Relaxed structures from a DFT study of the asymmetric 50.1° grain boundary (2 -3 0)/(-2 8 -7) (Σ39) in L12 Al3Sc

They can include metastable forms and reference structures, such as a clean host or a free molecule. Learned potentials proposed many of the starting structures, and made any amorphous part.

A form of the boundary (249 Al and 83 Sc atoms), relaxed in r2SCAN:
332
Lattice="12.2598 0 0.0011 -4.0866 14.7345 0.0009 -0.4704 7.6441 32.2626" pbc="T T T"
Al 2.02 0.001 0.007
Al 6.13 0 0
Sc 4.087 7.367 0
Sc 8.186 7.368 0.02
Al 2.034 11.914 0.535
Al 6.143 11.908 0.543
Al 0.007 4.524 0.594
Al 4.091 4.535 0.598
Al 8.181 4.53 0.592
Al -2.071 11.915 0.55
Sc 4.066 1.703 1.141
Sc 8.205 1.688 1.146
Al -2.059 9.072 1.105
Al 2.023 9.064 1.104
Al 6.133 9.073 1.128
Sc 0.022 1.695 1.181
Al 2.022 6.228 1.701
Al 10.223 6.237 1.732
Al 6.138 6.251 1.733
Al -0.026 13.616 1.713
Al 4.107 13.611 1.672
Al 8.187 13.602 1.744
Sc -0.013 10.779 2.194
Sc 4.081 10.778 2.222
Al 2.048 3.39 2.333
Al 6.133 3.41 2.267
Al 10.244 3.373 2.316
Sc 8.15 10.765 2.276
Al -0.061 7.929 2.847
Al 4.073 7.948 2.804
Al 2.015 15.302 2.814
Al 8.17 7.939 2.881
Al -2.019 15.295 2.918
Al 6.199 15.295 2.904
Al 2.055 12.518 3.327
Sc -0.027 5.066 3.45
Sc 4.082 5.146 3.431
Sc 8.212 5.092 3.407
Al -2.043 12.424 3.43
Al 6.126 12.509 3.386
Al 8.192 2.268 3.949
Al -2.06 9.639 3.903
Al 1.975 9.624 3.871
Al 4.09 2.289 4.016
Al 6.097 9.627 3.976
Al 0.071 2.231 4.13
Al 1.954 6.852 4.453
Sc 4.098 14.23 4.475
Al 10.183 6.757 4.644
Al 6.164 6.873 4.672
Sc -0.042 14.09 4.65
Sc 8.285 14.124 4.742
Al 6.193 4.007 4.976
Al 0.241 11.304 4.975
Al 4.048 11.412 4.988
Al 2.064 4.011 5.187
Al 7.847 11.343 5.152
Al 10.225 3.906 5.305
Al 1.998 15.925 5.505
Sc 3.936 8.624 5.559
Al 6.155 15.823 5.736
Sc -0.244 8.599 5.79
Sc 8.3 8.646 5.772
Al -1.834 16.018 5.77
Al -2.077 11.217 6.205
Al 5.965 12.922 6.244
Al 8.069 5.589 6.254
Al 4.109 5.945 6.314
Al -0.155 5.58 6.383
Al 2.266 13.253 6.358
Sc 8.053 2.679 6.759
Al 5.893 10.167 6.923
Sc 4.495 3.226 6.962
Al 1.828 7.221 7.02
Sc 0.106 2.643 7.162
Al -2.049 13.767 7.283
Al 3.193 10.903 7.408
Al 0.198 11.975 7.533
Al 9.826 7.01 7.639
Al 7.545 14.413 7.668
Al 4.348 14.697 7.722
Al 2.046 4.7 7.772
Sc 6.45 7.382 7.905
Al 1.688 15.585 8.152
Al 10.007 4.185 8.314
Al 3.847 8.361 8.335
Al -1.62 9.89 8.436
Sc 8.073 11.45 8.358
Al -1.169 16.409 8.459
Sc 1.171 9.348 8.607
Al 7.203 4.701 8.772
Al 5.196 12.196 8.836
Al 4.472 5.593 9.076
Sc 2.415 12.976 9.225
Al -0.294 14.008 9.362
Al 6.575 16.137 9.485
Al 1.816 6.651 9.561
Al -0.755 7.544 9.596
Al 8.561 8.604 9.57
Sc -3.024 14.936 9.748
Al 5.959 9.568 9.801
Sc 3.827 16.848 9.841
Al 5.178 3.006 9.957
Al -0.229 4.823 10.168
Al 3.201 10.429 10.172
Al 0.396 11.37 10.347
Sc 2.504 3.935 10.375
Al -2.301 12.307 10.476
Sc 9.345 5.953 10.564
Al 7.229 13.258 10.565
Al 6.61 6.819 10.731
Al 4.538 14.222 10.742
Al 1.798 15.144 11.008
Sc 3.922 7.785 11.068
Al 1.161 8.755 11.335
Al -0.95 16.077 11.27
Sc -1.601 9.679 11.386
Al -3.67 17.074 11.41
Al 9.958 3.298 11.528
Al 7.942 10.654 11.504
Al 7.271 4.212 11.695
Sc 5.222 11.599 11.76
Al 4.564 5.125 11.954
Al 2.486 12.511 12.01
Al 1.84 6.072 12.225
Sc -0.248 13.459 12.192
Al -0.907 7.03 12.335
Al -2.979 14.382 12.43
Sc 6.564 15.369 12.446
Al 8.624 7.997 12.47
Al 5.939 8.947 12.691
Al 3.849 16.301 12.687
Sc 1.126 17.231 12.889
Al 3.197 9.874 12.959
Al 2.489 3.44 13.149
Al 0.439 10.809 13.151
Sc -0.237 4.396 13.267
Al -2.289 11.756 13.295
Al 9.309 5.342 13.429
Al 7.252 12.708 13.459
Sc 6.593 6.29 13.617
Al 4.528 13.669 13.643
Al 3.874 7.212 13.875
Al 1.808 14.601 13.87
Sc 1.138 8.152 14.096
Al -0.915 15.534 14.089
Al -1.597 9.105 14.227
Al -3.653 16.49 14.245
Sc 7.944 10.058 14.415
Al 5.886 17.437 14.382
Al 7.262 3.64 14.582
Al 5.225 11.012 14.606
Al 4.547 4.574 14.808
Sc 2.492 11.955 14.832
Al 1.81 5.51 15.024
Al -0.238 12.894 15.019
Al -0.913 6.455 15.181
Sc -2.963 13.831 15.212
Al 8.622 7.408 15.345
Al 6.572 14.796 15.343
Al 5.906 8.353 15.549
Sc 3.848 15.734 15.549
Al 3.179 9.295 15.764
Al 1.126 16.673 15.766
Al 0.452 10.244 15.956
Sc -1.592 17.615 15.974
Al -0.234 3.823 16.131
Al -2.277 11.191 16.131
Sc 9.298 4.766 16.288
Al 7.254 12.138 16.306
Al 6.579 5.708 16.496
Al 4.527 13.086 16.498
Sc 3.858 6.647 16.713
Al 1.8 14.028 16.713
Al 1.134 7.585 16.919
Al -0.917 14.974 16.917
Sc 10.669 8.55 17.05
Al 8.619 15.926 17.081
Al 7.944 9.487 17.243
Al 5.896 16.871 17.238
Sc 5.214 10.427 17.43
Al 3.159 17.807 17.454
Al 2.481 11.37 17.656
Al 0.444 18.741 17.68
Sc -0.238 12.323 17.847
Al 1.82 4.945 17.88
Al 11.359 5.891 18.018
Al 9.303 13.276 18.035
Al 8.621 6.847 18.173
Sc 6.568 14.229 18.166
Al 5.898 7.781 18.392
Al 3.832 15.169 18.387
Al 3.177 8.713 18.619
Sc 1.113 16.092 18.645
Al 0.453 9.673 18.803
Al -1.604 17.039 18.833
Al 9.995 10.625 18.967
Sc 7.943 17.986 18.995
Al 7.266 11.572 19.111
Al 5.217 18.942 19.113
Al 4.508 12.508 19.303
Sc 6.579 5.15 19.373
Al 3.857 6.08 19.575
Al 1.767 13.434 19.571
Sc 1.142 7.013 19.816
Al 10.685 8 19.832
Al -0.919 14.384 19.792
Al 8.613 15.351 19.927
Al 5.866 16.309 20.037
Sc 7.953 8.923 20.07
Al 5.219 9.871 20.252
Al 3.142 17.257 20.308
Sc 2.484 10.783 20.502
Al 0.435 18.169 20.567
Al -2.252 19.083 20.734
Al -0.236 11.727 20.758
Al 11.376 5.308 20.852
Sc 9.307 12.702 20.876
Al 6.545 13.627 20.927
Al 8.656 6.304 20.992
Sc 3.784 14.596 21.194
Al 5.907 7.237 21.254
Al 3.168 8.16 21.521
Al 1.096 15.562 21.531
Al 0.477 9.123 21.697
Sc -1.639 16.429 21.698
Al 10.007 10.074 21.786
Al 7.31 11.012 21.915
Sc 5.202 18.447 21.887
Al 4.505 11.952 22.09
Al 7.935 17.558 22.094
Al 2.528 19.375 22.305
Sc 3.879 5.534 22.421
Sc 10.729 7.446 22.514
Al 1.747 12.813 22.461
Al -0.855 13.777 22.692
Al 8.46 14.837 22.666
Al 5.89 15.731 22.701
Al 1.131 6.245 22.777
Al 7.999 8.373 22.9
Sc 5.291 9.405 23.037
Al 3.234 16.789 23.186
Al 2.509 10.185 23.426
Al 0.503 17.68 23.49
Sc 6.534 13.033 23.656
Al 8.875 5.972 23.803
Al 9.326 12.492 23.826
Sc -0.367 10.931 23.904
Al 3.859 14.02 23.927
Al -2.302 18.196 23.948
Al 6.018 6.796 24.11
Sc 1.256 14.999 24.357
Al 3.357 7.684 24.54
Al 5.659 17.682 24.49
Al 0.16 7.968 24.594
Al -2.12 15.372 24.623
Al 7.508 10.407 24.729
Al 4.513 11.479 24.854
Al 9.755 8.614 24.979
Sc 7.6 19.738 25.1
Al 5.877 15.16 25.242
Al 1.813 12.214 25.339
Sc 3.211 19.156 25.3
Sc -0.348 19.703 25.503
Al 5.44 9.128 25.904
Al 3.596 16.436 25.948
Al 7.861 16.802 25.879
Al 1.74 9.459 26.018
Al -0.364 16.792 26.008
Al 9.782 11.164 26.057
Al 9.54 6.364 26.492
Al 1.551 6.558 26.527
Sc -0.594 13.736 26.49
Sc 7.949 13.782 26.472
Sc 3.769 13.757 26.703
Al 5.707 6.456 26.757
Al -2.519 18.476 26.957
Al -0.141 11.038 27.11
Al 5.641 18.37 27.075
Al 3.658 10.97 27.274
Al 7.465 11.078 27.287
Al 1.512 18.374 27.286
Sc -0.579 8.257 27.52
Sc 7.748 8.291 27.612
Al 1.541 15.508 27.59
Al -2.477 15.625 27.618
Sc 3.608 8.151 27.787
Al 5.752 15.529 27.809
Al 7.635 20.15 28.132
Al 3.616 20.092 28.246
Al 1.609 12.755 28.286
Al -0.486 20.113 28.313
Al 9.765 12.743 28.359
Al 5.731 12.757 28.391
Al 9.749 9.957 28.832
Sc 3.624 17.236 28.831
Sc 7.732 17.315 28.812
Al 1.579 9.872 28.876
Al 5.651 9.863 28.935
Sc -0.506 17.289 28.855
Al 9.724 7.087 29.344
Al 1.507 7.086 29.358
Al 5.69 7.079 29.448
Al -0.464 14.443 29.381
Al 7.767 14.452 29.415
Al 3.632 14.433 29.458
Al -2.538 19.008 29.946
Al 5.657 18.991 29.929
Sc -0.444 11.616 29.986
Sc 3.625 11.604 30.04
Al 1.573 18.972 29.995
Sc 7.719 11.603 30.068
Al -0.481 8.779 30.518
Al 7.732 8.765 30.549
Al -2.518 16.145 30.53
Al 1.568 16.13 30.529
Al 3.598 8.771 30.59
Al 5.684 16.154 30.561
Al 1.572 13.309 31.134
Sc -0.499 20.693 31.116
Sc 3.64 20.678 31.121
Sc 7.684 20.686 31.081
Al 5.683 13.317 31.158
Al 9.764 13.309 31.157
Al 1.562 10.473 31.719
Al 5.672 10.468 31.727
Al 9.777 10.467 31.712
Al 3.615 17.847 31.664
Al -0.475 17.851 31.67
Al 7.699 17.857 31.668
Sc -0.481 15.014 32.242
Al 9.773 7.646 32.255

A form of the boundary (249 Al and 83 Sc atoms), relaxed in r2SCAN:
332
Lattice="12.2598 0 0.0072 -4.0866 14.7345 0.0049 0.2983 8.0266 32.2533" pbc="T T T"
Sc 8.174 7.376 0.028
Al -2.047 14.722 0.028
Al -2.05 11.901 0.548
Al 2.039 11.906 0.54
Al 6.14 11.911 0.525
Al 0.004 4.529 0.596
Al 4.084 4.528 0.615
Al 8.174 4.532 0.583
Sc 8.171 1.7 1.147
Al -2.04 9.077 1.072
Al 2.031 9.074 1.06
Al 6.136 9.075 1.127
Sc 0.017 1.698 1.174
Sc 4.081 1.692 1.164
Al 2.042 6.235 1.709
Al 6.129 6.247 1.749
Al 10.212 6.237 1.732
Al -0.006 13.591 1.735
Al 4.106 13.617 1.657
Al 8.175 13.607 1.694
Sc 4.115 10.777 2.21
Al 2.056 3.387 2.338
Al 6.107 3.401 2.327
Al 10.224 3.4 2.302
Sc -0.011 10.784 2.287
Sc 8.154 10.763 2.259
Al -0.032 7.905 2.808
Al 4.111 7.951 2.829
Al 6.161 15.327 2.844
Al 8.148 7.933 2.879
Al -2.002 15.285 2.905
Al 2.001 15.287 2.851
Al 2.096 12.477 3.339
Sc -0.004 5.073 3.449
Sc 8.166 5.094 3.426
Al -2.111 12.46 3.355
Al 6.16 12.52 3.362
Sc 4.088 5.142 3.453
Al 2.013 9.5 3.728
Al -2.058 9.515 3.794
Al 8.164 2.302 3.96
Al 6.148 9.687 4.018
Al 0.042 2.274 4.053
Al 4.063 2.266 4.067
Al 2.003 6.812 4.49
Sc 4.124 14.271 4.471
Al 10.194 6.743 4.592
Sc 8.199 14.217 4.57
Al 6.172 6.927 4.711
Sc -0.02 13.894 4.661
Al 4.137 11.483 4.957
Al 2.065 4.005 5.216
Al 6.089 4.034 5.15
Al 10.226 3.962 5.228
Al 8.07 11.447 5.175
Sc 3.909 8.731 5.597
Al 1.3 11.04 5.648
Al 1.994 15.954 5.576
Sc -0.158 8.507 5.676
Al 6.146 15.89 5.671
Sc 8.432 8.709 5.756
Al -1.528 11.088 5.834
Al -2.001 15.927 5.779
Al 8.12 5.675 6.231
Al 6.071 13.001 6.192
Al -0.134 5.629 6.377
Al 4.185 5.917 6.372
Al 2.363 13.421 6.491
Sc 8.128 2.81 6.761
Al -2.192 13.414 6.81
Al 6.092 10.258 6.882
Sc 0.03 2.737 6.998
Sc 4.167 3.026 7.099
Al 1.878 7.292 7.074
Al -0.024 14.923 7.241
Al 3.543 11.123 7.467
Al 9.929 7.051 7.647
Al 7.735 14.523 7.584
Al 0.162 12.243 7.743
Al 4.628 14.851 7.72
Al 1.991 4.775 7.858
Sc 6.679 7.537 7.921
Al -1.435 9.852 8.217
Al 10.245 4.333 8.327
Al 4.057 8.48 8.33
Al 2.195 15.883 8.327
Sc 8.345 11.501 8.386
Sc 1.425 9.62 8.511
Al 7.607 4.927 8.832
Al 5.564 12.401 8.841
Al 4.808 5.705 9.052
Sc 2.797 13.175 9.302
Sc -2.433 15.236 9.364
Al -0.416 7.686 9.457
Al 7.052 16.269 9.541
Al 2.158 6.836 9.582
Al 8.839 8.754 9.583
Al 0.211 14.241 9.626
Al 6.255 9.735 9.78
Sc 4.29 17.057 9.873
Al 5.593 3.225 9.987
Al 0.135 5.019 10.189
Al 3.523 10.603 10.179
Sc 2.888 4.146 10.404
Al 0.788 11.575 10.411
Al -1.908 12.528 10.406
Al 7.689 13.523 10.474
Sc 9.714 6.14 10.585
Al 6.959 6.995 10.738
Al 4.954 14.42 10.757
Sc 4.272 7.959 11.06
Al 2.251 15.355 11.093
Al 1.503 8.947 11.293
Sc -1.244 9.857 11.31
Al -0.524 16.302 11.265
Al -3.226 17.207 11.352
Al 10.378 3.494 11.531
Al 8.324 10.867 11.461
Al 7.665 4.406 11.712
Sc 5.614 11.799 11.725
Al 4.944 5.321 11.971
Al 2.89 12.695 12.049
Al 2.206 6.277 12.229
Al -0.525 7.23 12.307
Sc 0.163 13.656 12.258
Al -2.572 14.585 12.303
Sc 6.971 15.564 12.447
Al 8.998 8.196 12.459
Al 6.312 9.144 12.672
Al 4.268 16.505 12.712
Al 3.569 10.066 12.948
Sc 1.534 17.438 12.925
Al 2.889 3.637 13.158
Sc 0.167 4.581 13.24
Al 0.814 10.995 13.158
Al -1.912 11.955 13.25
Al 9.707 5.545 13.434
Al 7.67 12.917 13.408
Sc 6.976 6.484 13.615
Al 4.939 13.861 13.642
Al 4.252 7.416 13.868
Al 2.214 14.797 13.902
Sc 1.512 8.353 14.085
Al -0.53 15.74 14.075
Al -1.22 9.302 14.205
Al -3.246 16.672 14.214
Sc 8.331 10.271 14.385
Al 6.298 17.632 14.384
Al 7.661 3.843 14.592
Al 5.616 11.212 14.584
Al 4.935 4.776 14.812
Sc 2.886 12.147 14.842
Al 2.186 5.71 15.022
Al 0.153 13.082 15.037
Al -0.53 6.661 15.169
Sc -2.564 14.028 15.183
Al 9.016 7.614 15.332
Al 6.981 14.99 15.332
Al 6.289 8.558 15.524
Sc 4.251 15.93 15.555
Al 3.561 9.494 15.755
Al 1.522 16.869 15.772
Al 0.834 10.435 15.962
Sc -1.206 17.807 15.963
Al 0.159 4.021 16.125
Al -1.885 11.388 16.125
Sc 9.696 4.97 16.287
Al 7.657 12.342 16.288
Al 6.969 5.908 16.477
Al 4.929 13.283 16.495
Sc 4.24 6.847 16.694
Al 2.202 14.219 16.726
Al 1.51 7.787 16.917
Al -0.525 15.163 16.917
Sc 11.054 8.749 17.066
Al 9.02 16.116 17.08
Al 8.338 9.695 17.212
Al 6.305 17.067 17.228
Sc 5.605 10.63 17.407
Al 3.555 18.001 17.437
Al 2.875 11.565 17.665
Al 0.829 18.934 17.657
Al 2.193 5.145 17.865
Sc 0.16 12.506 17.865
Al 11.736 6.105 18.035
Al 9.71 13.475 18.044
Al 9.021 7.037 18.174
Sc 6.978 14.424 18.164
Al 6.276 7.98 18.348
Al 4.238 15.361 18.381
Al 3.551 8.916 18.608
Sc 1.514 16.293 18.634
Al 0.821 9.86 18.841
Al -1.216 17.232 18.815
Al 10.402 10.822 18.999
Sc 8.323 18.196 19.009
Al 7.677 11.782 19.091
Al 5.602 19.14 19.091
Sc 6.956 5.339 19.324
Al 4.921 12.711 19.301
Al 4.222 6.272 19.537
Al 2.179 13.633 19.578
Sc 1.519 7.213 19.802
Al -0.508 14.581 19.79
Al 11.063 8.192 19.946
Al 9.015 15.547 19.942
Sc 8.327 9.121 19.992
Al 6.284 16.5 20.02
Al 5.6 10.082 20.2
Al 3.547 17.456 20.279
Sc 2.876 10.978 20.525
Al 0.826 18.371 20.537
Al -1.888 19.283 20.719
Al 0.167 11.91 20.788
Al 11.717 5.57 20.897
Sc 9.735 12.92 20.939
Al 9.015 6.475 20.984
Al 6.988 13.83 20.956
Al 6.239 7.422 21.156
Sc 4.219 14.818 21.19
Al 3.536 8.357 21.492
Al 1.532 15.782 21.511
Sc -1.224 16.637 21.664
Al 0.802 9.254 21.775
Al 10.398 10.249 21.843
Al 7.702 11.202 21.839
Sc 5.603 18.631 21.845
Al 4.967 12.174 22.071
Al 8.355 17.758 22.061
Al 2.898 19.551 22.262
Sc 4.201 5.72 22.376
Al 2.236 13.042 22.469
Al 8.28 8.536 22.623
Al 1.438 6.508 22.708
Al -0.348 14.023 22.666
Al 6.332 15.941 22.667
Al 8.907 15.091 22.792
Sc 10.923 7.541 22.885
Sc 5.694 9.602 22.947
Al 3.683 17.072 23.197
Al 2.926 10.376 23.409
Al 0.884 17.85 23.417
Sc 7.066 13.157 23.738
Al 6.295 6.894 23.923
Sc 0.145 11.276 23.863
Al 4.433 14.297 23.919
Al -1.755 18.444 23.922
Al 9.926 12.925 24.032
Sc 1.811 15.24 24.328
Al 6.499 18.002 24.391
Al 3.863 7.926 24.529
Al 8.329 10.534 24.506
Al -1.438 15.726 24.602
Al 0.755 8.254 24.665
Al 4.948 11.654 24.783
Al 8.514 7.854 25.008
Al 6.612 15.485 25.176
Sc 4.324 19.751 25.15
Sc 8.46 20.04 25.251
Al 10.682 9.363 25.439
Al 2.399 12.519 25.367
Sc 0.363 19.967 25.488
Al 6.128 9.356 25.758
Al 4.305 16.86 25.878
Al 8.625 17.148 25.872
Al 0.37 17.102 26.018
Al 2.419 9.776 26.058
Al 10.018 11.689 26.415
Al 10.491 6.85 26.47
Sc 0.058 14.068 26.493
Al 2.345 6.887 26.578
Al 7.19 11.737 26.601
Sc 8.648 14.27 26.574
Al 6.497 6.823 26.673
Sc 4.582 14.046 26.652
Al -1.736 18.815 27.022
Al 6.425 18.772 27.033
Al 0.421 11.33 27.074
Al 2.401 18.743 27.099
Al 4.353 11.294 27.292
Al 2.319 15.85 27.538
Sc 8.51 8.883 27.588
Sc 0.292 8.56 27.679
Al -1.704 16.034 27.657
Sc 4.366 8.506 27.778
Al 6.487 15.965 27.759
Al 2.342 13.09 28.231
Al 4.427 20.511 28.182
Al 8.448 20.503 28.196
Al 0.327 20.475 28.289
Al 6.478 13.277 28.521
Al 10.549 13.262 28.455
Sc 4.402 17.635 28.796
Sc 0.324 17.683 28.823
Sc 8.494 17.704 28.801
Al 2.33 10.257 28.887
Al 6.394 10.3 28.91
Al 10.602 10.317 28.894
Al 10.493 7.492 29.344
Al 2.33 7.45 29.405
Al 6.489 7.49 29.398
Al 0.342 14.844 29.37
Al 4.38 14.826 29.42
Al 8.522 14.872 29.441
Al -1.734 19.377 29.947
Al 2.383 19.376 29.922
Al 6.435 19.39 29.911
Sc 0.336 12.013 29.99
Sc 4.375 12 30.039
Sc 8.502 11.993 29.962
Al 8.497 9.186 30.514
Al -1.722 16.54 30.517
Al 2.361 16.53 30.5
Al 6.449 16.542 30.54
Al 0.315 9.17 30.555
Al 4.384 9.16 30.592
Al 2.354 13.701 31.122
Sc 0.32 21.077 31.102
Sc 4.409 21.085 31.085
Sc 8.474 21.079 31.075
Al 6.46 13.703 31.19
Al 10.531 13.7 31.177
Al 4.407 18.249 31.634
Al 2.35 10.866 31.724
Al 6.451 10.871 31.709
Al 10.541 10.876 31.701
Al 0.317 18.245 31.666
Al 8.487 18.248 31.654
Al 10.537 8.055 32.222
Sc 0.316 15.401 32.221
Al 6.428 8.027 32.253
Sc 4.385 15.394 32.253
